Relaxed structures from a DFT study of an adlayer of tmeda on Ni/Si-terminated NiSi(111)

They can include metastable forms and reference structures, such as a clean host or a free molecule. Learned potentials proposed many of the starting structures, and made any amorphous part.

A slab (C12H32N4Ni42Si48), relaxed in rev-vdW-DF2 with the first 51 atoms held:
138
Lattice="12.2077 0 0 -3.6401 9.4845 0 0 0 27.5" pbc="T T F"
Si 10.925 0.632 6
Si 5.643 3.794 6
Si 0.36 6.955 6
Ni 10.224 2.833 6.214
Ni 4.942 5.995 6.214
Ni -0.341 9.156 6.214
Si 5.426 0.475 6.349
Si 0.144 3.637 6.349
Si 7.069 6.798 6.349
Si 1.746 1.488 6.425
Si 8.671 4.65 6.425
Si 3.389 7.811 6.425
Ni 3.874 2.291 6.56
Ni -1.409 5.453 6.56
Ni 5.516 8.614 6.56
Si 8.455 1.331 6.774
Si 3.172 4.492 6.774
Si -2.11 7.654 6.774
Ni 6.365 2.25 7.511
Ni 1.083 5.412 7.511
Ni 8.008 8.573 7.511
Ni -0.119 1.743 7.78
Ni 6.806 4.905 7.78
Ni 1.523 8.066 7.78
Si 9.998 2.662 8.517
Si 4.716 5.824 8.517
Si -0.567 8.985 8.517
Ni 2.372 1.702 8.731
Ni 9.297 4.863 8.731
Ni 4.015 8.025 8.731
Si 6.102 0.357 8.942
Si 4.499 2.505 8.866
Si 0.82 3.518 8.942
Si -0.783 5.667 8.866
Si 7.745 6.68 8.942
Si 6.142 8.828 8.866
Ni 8.229 1.16 9.077
Ni 2.947 4.321 9.077
Ni -2.336 7.483 9.077
Si 0.603 0.2 9.291
Si 7.528 3.361 9.291
Si 2.246 6.522 9.291
Ni 10.721 1.119 10.028
Ni 5.438 4.28 10.028
Ni 0.156 7.441 10.028
Ni 4.236 0.612 10.296
Ni -1.046 3.773 10.296
Ni 5.879 6.934 10.296
Si 2.147 1.531 11.033
Si 9.072 4.692 11.033
Si 3.789 7.854 11.033
Ni 6.738 0.556 11.207
Ni 1.431 3.735 11.258
Ni 8.348 6.889 11.255
Si 8.867 1.368 11.418
Si 3.586 4.521 11.424
Si -1.715 7.662 11.415
Si 5.176 2.363 11.49
Si -0.122 5.547 11.459
Si 6.803 8.709 11.46
Ni 0.38 0.013 11.593
Ni 7.307 3.172 11.592
Ni 2.024 6.336 11.589
Si -0.315 2.224 11.756
Si 6.602 5.379 11.777
Si 1.333 8.554 11.781
Ni -0.78 9.453 12.525
Ni 9.758 3.152 12.627
Ni 4.482 6.312 12.607
Ni 3.291 2.595 12.847
Ni -1.991 5.768 12.874
Ni 4.927 8.934 12.867
Si 6.537 0.315 13.572
Si 1.277 3.417 13.626
Si 8.168 6.563 13.617
Ni 5.706 2.52 13.727
Ni 0.453 5.668 13.681
Ni 7.402 8.818 13.676
Ni -0.482 1.825 13.936
Si 2.566 6.356 13.943
Si 0.97 0.03 13.951
Si 9.526 1.209 13.959
Si 7.824 3.218 13.962
Si 4.204 4.378 14.003
Ni 6.394 5.026 13.972
Si -1.041 7.566 14.001
Ni 1.155 8.176 13.968
Si -1.033 4.069 14.248
Si 4.173 0.892 14.279
Si 5.846 7.279 14.273
H 8.979 5.02 16.047
H 3.266 8.497 16.009
H -1.938 6.248 16.232
H 9.402 0.056 16.274
H 1.169 3.039 16.251
N -1.3 4.227 16.357
H 0.401 5.472 16.414
N 5.655 7.455 16.41
H 9.398 2.763 16.527
H 7.397 6.28 16.545
H 7.693 8.045 16.527
H 7.187 0.654 16.581
H 3.384 2.65 16.568
C 9.893 5.282 16.598
H 5.22 5.408 16.629
H 3.777 6.446 16.596
H 11.056 2.126 16.661
C 3.716 9.066 16.839
C 10.399 2.96 16.939
C 7.039 7.249 16.911
C 5.214 8.807 16.89
C -0.027 4.661 17.029
C 4.806 6.369 16.964
H 1.468 7.699 17.085
C 1.012 3.559 17.211
H 1.084 9.394 17.468
C 3.308 3.047 17.593
N 2.296 4.095 17.65
H 9.684 5.347 17.68
C 1.604 8.485 17.844
H 0.645 2.792 17.936
H 4.289 3.456 17.876
H 5.57 8.909 17.931
H 10.34 3.058 18.038
H -0.322 5.079 18.009
H 7.028 7.256 18.014
H 4.801 6.436 18.065
N 3.027 8.704 18.083
H 3.076 2.197 18.278
H 6.421 1.219 18.808
H 1.119 8.169 18.782
C 2.228 4.673 18.985
H 1.572 5.554 19.001
C 6.857 0.236 19.108
H 7.927 0.389 19.313
H 3.231 5.004 19.29
H 1.86 3.942 19.744
H 2.736 9.4 20.044

A slab (C18H48N6Ni42Si48), relaxed in rev-vdW-DF2 with the first 51 atoms held:
162
Lattice="12.2077 0 0 -3.6401 9.4845 0 0 0 27.5" pbc="T T F"
Si 10.925 0.632 6
Si 5.643 3.794 6
Si 0.36 6.955 6
Ni 10.224 2.833 6.214
Ni 4.942 5.995 6.214
Ni -0.341 9.156 6.214
Si 5.426 0.475 6.349
Si 0.144 3.637 6.349
Si 7.069 6.798 6.349
Si 1.746 1.488 6.425
Si 8.671 4.65 6.425
Si 3.389 7.811 6.425
Ni 3.874 2.291 6.56
Ni -1.409 5.453 6.56
Ni 5.516 8.614 6.56
Si 8.455 1.331 6.774
Si 3.172 4.492 6.774
Si -2.11 7.654 6.774
Ni 6.365 2.25 7.511
Ni 1.083 5.412 7.511
Ni 8.008 8.573 7.511
Ni -0.119 1.743 7.78
Ni 6.806 4.905 7.78
Ni 1.523 8.066 7.78
Si 9.998 2.662 8.517
Si 4.716 5.824 8.517
Si -0.567 8.985 8.517
Ni 2.372 1.702 8.731
Ni 9.297 4.863 8.731
Ni 4.015 8.025 8.731
Si 6.102 0.357 8.942
Si 4.499 2.505 8.866
Si 0.82 3.518 8.942
Si -0.783 5.667 8.866
Si 7.745 6.68 8.942
Si 6.142 8.828 8.866
Ni 8.229 1.16 9.077
Ni 2.947 4.321 9.077
Ni -2.336 7.483 9.077
Si 0.603 0.2 9.291
Si 7.528 3.361 9.291
Si 2.246 6.522 9.291
Ni 10.721 1.119 10.028
Ni 5.438 4.28 10.028
Ni 0.156 7.441 10.028
Ni 4.236 0.612 10.296
Ni -1.046 3.773 10.296
Ni 5.879 6.934 10.296
Si 2.147 1.531 11.033
Si 9.072 4.692 11.033
Si 3.789 7.854 11.033
Ni 6.715 0.57 11.258
Ni 1.433 3.731 11.258
Ni 8.358 6.893 11.258
Si 8.862 1.355 11.421
Si 5.166 2.387 11.446
Si 3.58 4.517 11.421
Si -0.117 5.548 11.446
Si -1.703 7.678 11.421
Si 6.809 8.71 11.446
Ni 0.385 0.013 11.598
Ni 7.31 3.175 11.598
Ni 2.027 6.336 11.598
Si -0.309 2.222 11.765
Si 6.616 5.384 11.766
Si 1.333 8.545 11.766
Ni 9.773 3.139 12.594
Ni 4.49 6.3 12.594
Ni -0.793 9.461 12.594
Ni 3.297 2.598 12.859
Ni -1.986 5.759 12.859
Ni 4.94 8.92 12.859
Si 6.551 0.237 13.625
Si 1.269 3.398 13.625
Si 8.194 6.559 13.627
Ni 5.75 2.489 13.662
Ni 0.468 5.651 13.661
Ni 7.392 8.812 13.663
Si 0.941 0.025 13.963
Si 9.528 1.207 13.981
Ni -0.49 1.83 13.957
Si 7.866 3.186 13.963
Si 4.245 4.368 13.98
Ni 6.435 4.991 13.958
Si 2.584 6.348 13.962
Si -1.037 7.529 13.981
Ni 1.152 8.153 13.957
Si 4.226 0.913 14.218
Si -1.055 4.074 14.218
Si 5.87 7.235 14.219
H 2.064 1.972 16.184
H 8.992 5.119 16.192
H 3.706 8.292 16.177
H 3.4 3.157 16.267
H -1.887 6.312 16.268
H 5.041 9.478 16.265
H 6.034 0.683 16.436
N 3.982 1.121 16.36
H 5.63 2.399 16.388
H 0.763 3.857 16.427
N -1.292 4.28 16.361
H 0.346 5.57 16.391
H 7.675 7.004 16.449
N 5.624 7.443 16.361
H 7.272 8.72 16.392
H 9.459 2.755 16.487
H 4.157 5.927 16.481
H -1.125 9.091 16.483
C 3.023 2.206 16.671
H 11.142 2.204 16.656
H 5.836 5.365 16.66
C 9.95 5.359 16.675
H 0.554 8.529 16.657
C 4.662 8.527 16.669
C 5.354 1.441 16.856
C 10.436 3.001 16.928
C 0.079 4.607 16.854
C 5.133 6.167 16.927
C 6.994 7.764 16.863
C -0.148 9.33 16.927
H 0.103 0.371 17.39
H 7.034 3.531 17.38
H 1.735 6.716 17.386
H 2.877 2.304 17.761
H 9.808 5.457 17.765
H 4.512 8.625 17.757
H 10.334 3.076 18.025
H 5.026 6.244 18.023
H -0.253 9.407 18.023
C 5.53 1.476 18.375
C 0.261 4.636 18.372
C 7.159 7.807 18.382
C 0.161 0.162 18.468
C 7.103 3.314 18.457
C 1.808 6.494 18.46
N 6.888 1.897 18.72
N 1.614 5.073 18.716
N 8.512 8.232 18.74
H 1.165 0.451 18.81
H 5.384 0.467 18.791
H 0.13 3.622 18.783
H 8.111 3.599 18.79
H 2.813 6.791 18.794
H 7.011 6.799 18.802
H 4.777 2.144 18.859
H -0.5 5.29 18.864
H 6.4 8.475 18.857
H 11.624 0.807 18.996
H 6.365 3.956 18.997
H 1.062 7.122 19.005
C 7.193 1.579 20.106
C 1.928 4.75 20.098
C 8.798 7.927 20.133
H 7.077 0.498 20.276
H 8.234 1.854 20.328
H 1.829 3.666 20.262
H 2.967 5.039 20.319
H 8.681 6.848 20.312
H -2.372 8.206 20.368
H 6.532 2.116 20.827
H 1.263 5.273 20.826
H 8.126 8.471 20.84

A slab (C18H48N6Ni42Si48), relaxed in rev-vdW-DF2 with the first 51 atoms held:
162
Lattice="12.2077 0 0 -3.6401 9.4845 0 0 0 27.5" pbc="T T F"
Si 10.925 0.632 6
Si 5.643 3.794 6
Si 0.36 6.955 6
Ni 10.224 2.833 6.214
Ni 4.942 5.995 6.214
Ni -0.341 9.156 6.214
Si 5.426 0.475 6.349
Si 0.144 3.637 6.349
Si 7.069 6.798 6.349
Si 1.746 1.488 6.425
Si 8.671 4.65 6.425
Si 3.389 7.811 6.425
Ni 3.874 2.291 6.56
Ni -1.409 5.453 6.56
Ni 5.516 8.614 6.56
Si 8.455 1.331 6.774
Si 3.172 4.492 6.774
Si -2.11 7.654 6.774
Ni 6.365 2.25 7.511
Ni 1.083 5.412 7.511
Ni 8.008 8.573 7.511
Ni -0.119 1.743 7.78
Ni 6.806 4.905 7.78
Ni 1.523 8.066 7.78
Si 9.998 2.662 8.517
Si 4.716 5.824 8.517
Si -0.567 8.985 8.517
Ni 2.372 1.702 8.731
Ni 9.297 4.863 8.731
Ni 4.015 8.025 8.731
Si 6.102 0.357 8.942
Si 4.499 2.505 8.866
Si 0.82 3.518 8.942
Si -0.783 5.667 8.866
Si 7.745 6.68 8.942
Si 6.142 8.828 8.866
Ni 8.229 1.16 9.077
Ni 2.947 4.321 9.077
Ni -2.336 7.483 9.077
Si 0.603 0.2 9.291
Si 7.528 3.361 9.291
Si 2.246 6.522 9.291
Ni 10.721 1.119 10.028
Ni 5.438 4.28 10.028
Ni 0.156 7.441 10.028
Ni 4.236 0.612 10.296
Ni -1.046 3.773 10.296
Ni 5.879 6.934 10.296
Si 2.147 1.531 11.033
Si 9.072 4.692 11.033
Si 3.789 7.854 11.033
Ni 6.715 0.57 11.257
Ni 1.432 3.731 11.258
Ni 8.357 6.893 11.258
Si 8.862 1.357 11.42
Si 5.165 2.387 11.446
Si 3.579 4.517 11.422
Si -0.117 5.548 11.447
Si -1.703 7.679 11.421
Si 6.809 8.71 11.446
Ni 0.385 0.014 11.599
Ni 7.309 3.175 11.597
Ni 2.026 6.337 11.599
Si -0.31 2.222 11.766
Si 6.615 5.384 11.767
Si 1.333 8.545 11.765
Ni 9.772 3.14 12.593
Ni 4.488 6.301 12.594
Ni -0.793 9.462 12.595
Ni 3.296 2.598 12.86
Ni -1.987 5.76 12.859
Ni 4.939 8.922 12.857
Si 6.551 0.238 13.624
Si 1.266 3.399 13.627
Si 8.191 6.562 13.627
Ni 5.75 2.492 13.66
Ni 0.465 5.651 13.665
Ni 7.391 8.813 13.662
Si 0.94 0.026 13.964
Si 9.526 1.208 13.979
Ni -0.492 1.831 13.958
Si 7.865 3.192 13.959
Si 4.244 4.369 13.983
Ni 6.432 4.996 13.96
Si 2.581 6.346 13.963
Si -1.038 7.531 13.98
Ni 1.152 8.153 13.956
Si 4.229 0.913 14.218
Si -1.06 4.075 14.22
Si 5.864 7.239 14.219
H 2.056 1.928 16.182
H 8.988 5.16 16.172
H 3.685 8.296 16.166
H 8.652 0.006 16.264
H 3.366 3.142 16.264
H -1.867 6.326 16.265
H 6.055 0.732 16.44
N 3.993 1.121 16.362
H 5.61 2.437 16.387
N -1.314 4.281 16.359
H 0.351 5.535 16.403
N 5.607 7.458 16.36
H 7.252 8.739 16.377
H 9.404 2.787 16.47
H 0.73 3.813 16.45
H 4.147 5.936 16.481
H 7.658 7.024 16.463
H -1.075 9.053 16.486
C 3.009 2.184 16.67
H 11.073 2.201 16.656
H 5.829 5.383 16.659
C 9.947 5.38 16.666
H 0.617 8.534 16.664
C 4.637 8.536 16.663
C 5.357 1.474 16.857
C 10.381 3.012 16.921
C 0.058 4.58 16.866
C 5.122 6.181 16.927
C 6.973 7.789 16.861
C -0.105 9.319 16.931
H 0.133 0.358 17.342
H 7.011 3.584 17.369
H 1.739 6.664 17.424
H 2.859 2.282 17.759
H 9.795 5.478 17.755
H 4.479 8.63 17.751
H 10.269 3.09 18.016
H 5.015 6.258 18.023
H -0.213 9.395 18.027
C 0.185 0.173 18.425
C 5.528 1.519 18.376
C 7.068 3.383 18.449
C 0.218 4.61 18.387
C 7.134 7.858 18.38
C 1.798 6.439 18.499
N 6.875 1.967 18.729
N 8.498 8.255 18.731
H 1.197 0.441 18.762
H 5.399 0.508 18.797
H 0.062 3.599 18.798
H 8.066 3.692 18.793
N 1.574 5.022 18.75
H 2.804 6.717 18.843
H 6.96 6.863 18.821
H 6.392 8.556 18.839
H 11.667 0.849 18.938
H 4.759 2.174 18.855
H -0.537 5.279 18.866
H 6.311 4.018 18.969
H 1.058 7.081 19.037
C 7.167 1.675 20.124
C 1.859 4.694 20.139
C 8.773 7.978 20.132
H 7.067 0.596 20.31
H 1.737 3.613 20.301
H 8.625 6.908 20.338
H 8.2 1.973 20.356
H 2.899 4.964 20.377
H -2.39 8.234 20.361
H 6.487 2.213 20.827
H 8.116 8.558 20.823
H 1.191 5.23 20.854

A slab (C18H48N6Ni42Si48), relaxed in rev-vdW-DF2 with the first 51 atoms held:
162
Lattice="12.2077 0 0 -3.6401 9.4845 0 0 0 27.5" pbc="T T F"
Si 10.925 0.632 6
Si 5.643 3.794 6
Si 0.36 6.955 6
Ni 10.224 2.833 6.214
Ni 4.942 5.995 6.214
Ni -0.341 9.156 6.214
Si 5.426 0.475 6.349
Si 0.144 3.637 6.349
Si 7.069 6.798 6.349
Si 1.746 1.488 6.425
Si 8.671 4.65 6.425
Si 3.389 7.811 6.425
Ni 3.874 2.291 6.56
Ni -1.409 5.453 6.56
Ni 5.516 8.614 6.56
Si 8.455 1.331 6.774
Si 3.172 4.492 6.774
Si -2.11 7.654 6.774
Ni 6.365 2.25 7.511
Ni 1.083 5.412 7.511
Ni 8.008 8.573 7.511
Ni -0.119 1.743 7.78
Ni 6.806 4.905 7.78
Ni 1.523 8.066 7.78
Si 9.998 2.662 8.517
Si 4.716 5.824 8.517
Si -0.567 8.985 8.517
Ni 2.372 1.702 8.731
Ni 9.297 4.863 8.731
Ni 4.015 8.025 8.731
Si 6.102 0.357 8.942
Si 4.499 2.505 8.866
Si 0.82 3.518 8.942
Si -0.783 5.667 8.866
Si 7.745 6.68 8.942
Si 6.142 8.828 8.866
Ni 8.229 1.16 9.077
Ni 2.947 4.321 9.077
Ni -2.336 7.483 9.077
Si 0.603 0.2 9.291
Si 7.528 3.361 9.291
Si 2.246 6.522 9.291
Ni 10.721 1.119 10.028
Ni 5.438 4.28 10.028
Ni 0.156 7.441 10.028
Ni 4.236 0.612 10.296
Ni -1.046 3.773 10.296
Ni 5.879 6.934 10.296
Si 2.147 1.531 11.033
Si 9.072 4.692 11.033
Si 3.789 7.854 11.033
Ni 6.713 0.568 11.277
Ni 1.438 3.733 11.261
Ni 8.353 6.889 11.268
Si 8.861 1.349 11.422
Si 5.165 2.385 11.449
Si 3.589 4.509 11.434
Si -0.126 5.547 11.43
Si -1.707 7.671 11.423
Si 6.804 8.707 11.457
Ni 0.382 0.008 11.598
Ni 7.309 3.168 11.592
Ni 2.024 6.325 11.568
Si -0.302 2.22 11.754
Si 6.613 5.378 11.774
Si 1.338 8.54 11.759
Ni 9.779 3.139 12.578
Ni 4.503 6.3 12.582
Ni -0.796 9.453 12.589
Ni 3.307 2.599 12.867
Ni -1.986 5.749 12.867
Ni 4.943 8.918 12.886
Si 1.28 3.378 13.628
Ni 0.476 5.631 13.622
Si 8.19 6.55 13.641
Si 6.553 0.208 13.666
Ni 5.754 2.469 13.666
Ni 7.397 8.791 13.677
Ni -0.484 1.818 13.938
Si 7.866 3.188 13.948
Si 2.58 6.322 13.885
Ni 1.15 8.132 13.941
Si 0.938 0.01 13.962
Si 9.534 1.227 13.962
Si 4.245 4.378 14.033
Ni 6.426 4.99 13.973
Si -1.038 7.516 13.979
Si 4.222 0.888 14.207
Si -1.025 4.06 14.205
Si 5.86 7.233 14.249
H 1.976 1.854 16.129
H 3.496 7.492 16.108
H 3.28 3.071 16.227
H 0.048 6.012 16.238
H 9.816 5.989 16.187
N 3.916 1.058 16.345
H 5.596 2.299 16.294
H 8.926 4.451 16.331
H 6.692 9.252 16.33
H 4.924 9.475 16.331
H -0.346 2.376 16.442
N -1.17 4.289 16.381
N 5.577 7.469 16.386
H -1.127 8.967 16.419
H 4.18 5.919 16.549
H 5.933 0.589 16.625
C 2.919 2.114 16.632
H 0.923 4.522 16.647
H 10.12 2.426 16.701
C 9.792 5.018 16.704
H 6.531 5.611 16.712
H 7.615 7.031 16.668
H 0.566 8.478 16.701
C -0.002 5.086 16.828
C 4.218 6.996 16.778
C 5.749 8.889 16.761
C 5.259 1.425 16.877
C -0.185 9.254 16.91
C 11.064 2.923 16.975
C 6.643 6.66 17.025
H 7.652 2.216 17.169
H -0.006 0.561 17.443
H 2.754 2.198 17.721
H 9.703 5.185 17.794
H -0.094 5.332 17.9
H 5.765 9.011 17.857
H -0.355 9.345 17.998
H 3.508 4.662 18.052
H 6.594 6.75 18.123
C 3.815 7.288 18.229
C 7.668 2.301 18.267
H 3.559 8.355 18.333
C 5.333 1.692 18.383
C -0.051 0.607 18.541
C -0.939 2.865 18.491
H 7.484 3.372 18.528
H 8.671 2.012 18.612
H 5.033 2.744 18.609
N 2.638 6.501 18.598
H 0.067 3.256 18.769
H 0.949 0.925 18.919
H 4.641 1.037 18.938
N 6.68 1.417 18.874
C 2.99 5.125 18.904
H 4.653 7.088 18.94
H 8.321 9.073 18.912
N 11.097 1.501 18.994
H 10.525 3.501 19.001
H 2.081 4.538 19.107
H 1.62 8.13 19.439
C 1.921 7.108 19.707
H 3.657 5.05 19.796
H 1.016 6.522 19.93
C 6.74 1.502 20.324
C 11.023 1.496 20.447
H 2.534 7.159 20.639
H 7.748 1.227 20.667
H 6.512 2.526 20.703
H 10.841 0.472 20.805
H 6.019 0.802 20.773
H 10.195 2.137 20.784
H -0.246 1.865 20.923

A slab (C18H48N6Ni42Si48), relaxed in rev-vdW-DF2 with the first 51 atoms held:
162
Lattice="12.2077 0 0 -3.6401 9.4845 0 0 0 27.5" pbc="T T F"
Si 10.925 0.632 6
Si 5.643 3.794 6
Si 0.36 6.955 6
Ni 10.224 2.833 6.214
Ni 4.942 5.995 6.214
Ni -0.341 9.156 6.214
Si 5.426 0.475 6.349
Si 0.144 3.637 6.349
Si 7.069 6.798 6.349
Si 1.746 1.488 6.425
Si 8.671 4.65 6.425
Si 3.389 7.811 6.425
Ni 3.874 2.291 6.56
Ni -1.409 5.453 6.56
Ni 5.516 8.614 6.56
Si 8.455 1.331 6.774
Si 3.172 4.492 6.774
Si -2.11 7.654 6.774
Ni 6.365 2.25 7.511
Ni 1.083 5.412 7.511
Ni 8.008 8.573 7.511
Ni -0.119 1.743 7.78
Ni 6.806 4.905 7.78
Ni 1.523 8.066 7.78
Si 9.998 2.662 8.517
Si 4.716 5.824 8.517
Si -0.567 8.985 8.517
Ni 2.372 1.702 8.731
Ni 9.297 4.863 8.731
Ni 4.015 8.025 8.731
Si 6.102 0.357 8.942
Si 4.499 2.505 8.866
Si 0.82 3.518 8.942
Si -0.783 5.667 8.866
Si 7.745 6.68 8.942
Si 6.142 8.828 8.866
Ni 8.229 1.16 9.077
Ni 2.947 4.321 9.077
Ni -2.336 7.483 9.077
Si 0.603 0.2 9.291
Si 7.528 3.361 9.291
Si 2.246 6.522 9.291
Ni 10.721 1.119 10.028
Ni 5.438 4.28 10.028
Ni 0.156 7.441 10.028
Ni 4.236 0.612 10.296
Ni -1.046 3.773 10.296
Ni 5.879 6.934 10.296
Si 2.147 1.531 11.033
Si 9.072 4.692 11.033
Si 3.789 7.854 11.033
Ni 6.715 0.57 11.256
Ni 1.432 3.732 11.256
Ni 8.358 6.892 11.263
Si 8.862 1.355 11.419
Si 5.167 2.388 11.437
Si 3.579 4.519 11.417
Si -0.12 5.548 11.449
Si -1.702 7.678 11.428
Si 6.81 8.708 11.453
Ni 0.384 0.014 11.606
Ni 7.313 3.175 11.593
Ni 2.023 6.335 11.593
Si -0.308 2.222 11.76
Si 6.616 5.384 11.77
Si 1.331 8.545 11.767
Ni 9.774 3.138 12.593
Ni 4.487 6.302 12.589
Ni -0.793 9.462 12.601
Ni 3.298 2.599 12.852
Ni -1.987 5.759 12.867
Ni 4.938 8.92 12.857
Si 6.551 0.241 13.62
Ni 5.759 2.499 13.642
Si 1.271 3.395 13.622
Si 8.187 6.559 13.638
Ni 0.463 5.65 13.667
Ni 7.385 8.803 13.681
Ni -0.487 1.819 13.946
Si 2.578 6.354 13.947
Si 0.937 0.009 13.976
Si 9.527 1.205 13.973
Si 7.87 3.202 13.957
Si 4.243 4.37 13.973
Ni 6.428 5 13.965
Si -1.038 7.53 13.996
Ni 1.149 8.162 13.961
Si 4.239 0.93 14.214
Si -1.05 4.06 14.219
Si 5.845 7.237 14.229
H 3.634 8.4 16.131
H 2.054 1.894 16.187
H 3.302 3.175 16.24
H 8.991 5.054 16.173
H -1.891 6.25 16.247
H 8.665 0.031 16.28
H 6.115 0.908 16.409
N 4.033 1.189 16.35
H 5.582 2.587 16.367
H 0.774 3.833 16.43
N -1.286 4.227 16.357
H 0.334 5.539 16.409
N 5.499 7.451 16.366
H 7.289 8.529 16.35
H 9.482 2.683 16.474
H 3.931 6.04 16.452
H -0.938 9.048 16.462
H 5.568 5.358 16.598
C 2.999 2.204 16.66
H 11.171 2.152 16.684
C 9.945 5.301 16.663
H 7.455 6.8 16.72
H 0.771 8.63 16.702
C 4.584 8.579 16.655
C 5.382 1.611 16.835
C 10.448 2.945 16.929
C 0.078 4.568 16.861
C 4.924 6.196 16.897
C 6.856 7.699 16.935
C -0.002 9.376 16.934
H 7.028 3.732 17.34
H -2.899 8.301 17.337
H 1.614 6.748 17.449
H 9.788 5.401 17.75
H 4.404 8.668 17.741
H 2.859 2.301 17.75
H 10.322 3.034 18.022
H 4.828 6.237 17.996
H -0.146 9.469 18.024
C 5.563 1.654 18.353
C 7.094 3.529 18.419
C 0.244 4.582 18.381
C 6.895 7.988 18.439
C -2.938 8.424 18.429
C 1.692 6.513 18.52
H 0.585 0.031 18.645
H 6.659 9.063 18.634
N 6.909 2.11 18.696
N 1.569 5.08 18.748
H 5.445 0.642 18.772
H 4.793 2.303 18.837
H 0.158 3.556 18.774
H 8.09 3.845 18.758
H -1.976 8.092 18.846
H 6.338 4.16 18.947
H -0.554 5.189 18.875
H 2.677 6.858 18.867
H 6.137 7.393 18.974
N 8.194 7.629 19.002
H 0.91 7.093 19.069
C 7.214 1.816 20.087
C 1.884 4.749 20.129
H 7.123 0.734 20.271
H 8.247 2.119 20.312
H 1.839 3.659 20.272
H 2.904 5.087 20.367
C 8.183 7.741 20.451
H 6.537 2.346 20.799
H 7.991 8.784 20.798
H 1.184 5.224 20.856
H 7.401 7.091 20.87
H 9.155 7.422 20.854
